Relaxed crystal structures

Sc2Cr3O12 (Pbcn), relaxed in r2SCAN:
{"group": "Pbcn", "cell": {"a": 12.741, "b": 9.262, "c": 9.336}, "sites": [["Sc", "8d", 0.3805, 0.249, 0.4617], ["Cr", "4c", 0, 0.4722, 0.25], ["Cr", "8d", 0.3541, 0.3997, 0.119], ["O", "8d", 0.1443, 0.0749, 0.096], ["O", "8d", 0.0554, 0.3707, 0.1284], ["O", "8d", 0.2676, 0.3277, 0.0107], ["O", "8d", 0.4109, 0.0749, 0.3242], ["O", "8d", 0.4697, 0.3327, 0.0838], ["O", "8d", 0.323, 0.3644, 0.2854]]}

Sc2Cr3O12 (Ia-3d), relaxed in r2SCAN:
{"group": "Ia-3d", "cell": {"a": 12.634}, "sites": [["Sc", "16a", 0, 0, 0], ["Cr", "24d", 0.375, 0, 0.25], ["O", "96h", -0.0484, 0.0412, 0.1538]]}

Sc2Cr3O12 (R-3), relaxed in r2SCAN:
{"group": "R-3", "cell": {"a": 9.22, "c": 23.679}, "sites": [["Sc", "6c", 0, 0, 0.1414], ["Sc", "6c", 0, 0, 0.3577], ["Cr", "18f", 0.2834, 0.001, 0.2502], ["O", "18f", 0.1731, -0.0199, 0.1937], ["O", "18f", 0.1998, 0.041, 0.3045], ["O", "18f", 0.1922, 0.1769, 0.0917], ["O", "18f", 0.0457, -0.1609, 0.4058]]}

Sc2Cr3O12 (P213), relaxed in r2SCAN:
{"group": "P2_13", "cell": {"a": 10.568}, "sites": [["Sc", "4a", 0.5863, 0.5863, 0.5863], ["Sc", "4a", 0.861, 0.861, 0.861], ["Cr", "12b", 0.6269, 0.455, 0.2712], ["O", "12b", 0.6439, 0.4965, 0.4193], ["O", "12b", 0.7603, 0.474, 0.195], ["O", "12b", 0.5858, 0.3058, 0.2652], ["O", "12b", 0.5174, 0.5415, 0.2046]]}
